Relaxed structures: La3Pt7Ag2

One point defect at a time was put into La3Pt7Ag2: Ag vacancy; La vacancy (20-fold site). The perfect cell has 36 atoms. Its lattice was held, and the atoms relaxed.

A neutral Ag vacancy in La3Pt7Ag2 (C2/m), 36-atom cell, relaxed in r2SCAN:
35
Lattice="0 -3.1902 8.9552 0 9.5695 -0.0004 -8.288 4.7847 -0.0002" pbc="T T T"
Ag -2.373 1.36 0.03
Ag -0.389 6.145 0.03
Ag -8.256 7.956 0.029
Ag -2.795 7.956 0.029
La -5.525 10.256 0.002
Pt -4.145 2.394 2.122
Pt -5.525 4.78 2.066
Pt -6.905 11.963 2.122
Pt -1.412 2.438 2.353
Pt -6.895 7.141 2.356
Pt -4.156 7.141 2.356
Pt -1.35 7.223 2.353
Pt -8.234 9.599 2.373
Pt -2.816 9.599 2.373
La -0.007 0.017 3.651
La -2.755 4.802 3.651
La -5.525 9.567 3.761
Pt -5.525 3.195 4.377
Pt -8.25 7.987 4.538
Pt -2.8 7.986 4.538
La -2.678 1.63 5.238
La -0.084 6.415 5.238
La -5.525 6.318 5.255
Pt -6.969 3.916 6.592
Pt -4.082 3.916 6.592
Pt -1.402 -0.704 6.679
Pt -5.525 1.576 6.681
Pt -1.36 4.081 6.679
Pt -8.195 6.345 6.681
Pt -2.856 6.345 6.681
Pt -6.882 8.779 6.8
Pt -4.168 8.779 6.8
La -3.374 1.22 8.892
Ag -5.525 3.637 8.936
La -7.676 10.79 8.892

A neutral Ag vacancy in La3Pt7Ag2 (C2/m), 36-atom cell, relaxed in PBEsol:
35
Lattice="0 -3.1614 8.8731 0 9.4824 -0.0007 -8.2134 4.7412 -0.0003" pbc="T T T"
Ag -2.404 1.382 0.022
Ag -0.334 6.123 0.021
Ag -8.186 7.888 0.024
Ag -2.765 7.888 0.024
La -5.476 10.092 0.008
Pt -4.107 2.373 2.109
Pt -5.476 4.736 2.066
Pt -6.844 11.855 2.109
Pt -1.392 2.401 2.323
Pt -6.832 7.084 2.322
Pt -4.12 7.084 2.322
Pt -1.346 7.143 2.323
Pt -8.171 9.507 2.335
Pt -2.78 9.507 2.335
La 0 0.009 3.639
La -2.737 4.75 3.638
La -5.476 9.487 3.731
Pt -5.476 3.158 4.346
Pt -8.178 7.915 4.49
Pt -2.773 7.915 4.49
La -2.676 1.602 5.177
La -5.476 6.281 5.193
La -0.062 6.343 5.177
Pt -6.894 3.899 6.539
Pt -4.058 3.899 6.539
Pt -1.379 -0.721 6.613
Pt -5.476 1.56 6.642
Pt -1.359 4.02 6.613
Pt -8.148 6.29 6.614
Pt -2.804 6.29 6.614
Pt -6.821 8.7 6.743
Pt -4.131 8.7 6.743
La -3.281 1.254 8.825
La -7.67 10.736 8.824
Ag -5.476 3.548 8.851

A neutral La vacancy (20-fold site) in La3Pt7Ag2 (C2/m), 36-atom cell, relaxed in r2SCAN:
{"group": "C2/m", "cell": {"a": 9.569, "b": 16.576, "c": 9.506, "beta": 109.61}, "sites": [["Ag", "4i", 0.1803, 0.5, 0.0017], ["Ag", "8j", 0.1554, 0.1509, 0.9979], ["La", "4g", 0, 0.3264, 0], ["La", "4i", 0.1141, 0, 0.3626], ["La", "8j", 0.1451, 0.3375, 0.4244], ["Pt", "2d", 0, 0.5, 0.5], ["Pt", "4h", 0, 0.1729, 0.5], ["Pt", "4i", 0.082, 0.5, 0.249], ["Pt", "8j", 0.0897, 0.1744, 0.2577], ["Pt", "8j", 0.1578, 0.4129, 0.7411], ["Pt", "8j", 0.1673, 0.2507, 0.7586], ["Pt", "8j", 0.1738, 0.0846, 0.7363]]}

A neutral La vacancy (20-fold site) in La3Pt7Ag2 (C2/m), 36-atom cell, relaxed in PBEsol:
{"group": "C2/m", "cell": {"a": 9.482, "b": 16.427, "c": 9.419, "beta": 109.61}, "sites": [["Ag", "4i", 0.1812, 0.5, 0.0016], ["Ag", "8j", 0.1562, 0.1531, 0.9979], ["La", "4g", 0, 0.3289, 0], ["La", "4i", 0.1203, 0, 0.3754], ["La", "8j", 0.1437, 0.3364, 0.4231], ["Pt", "2d", 0, 0.5, 0.5], ["Pt", "4h", 0, 0.1723, 0.5], ["Pt", "4i", 0.0824, 0.5, 0.2488], ["Pt", "8j", 0.0896, 0.1727, 0.2581], ["Pt", "8j", 0.159, 0.4133, 0.7416], ["Pt", "8j", 0.1676, 0.2507, 0.7574], ["Pt", "8j", 0.1718, 0.0842, 0.7363]]}
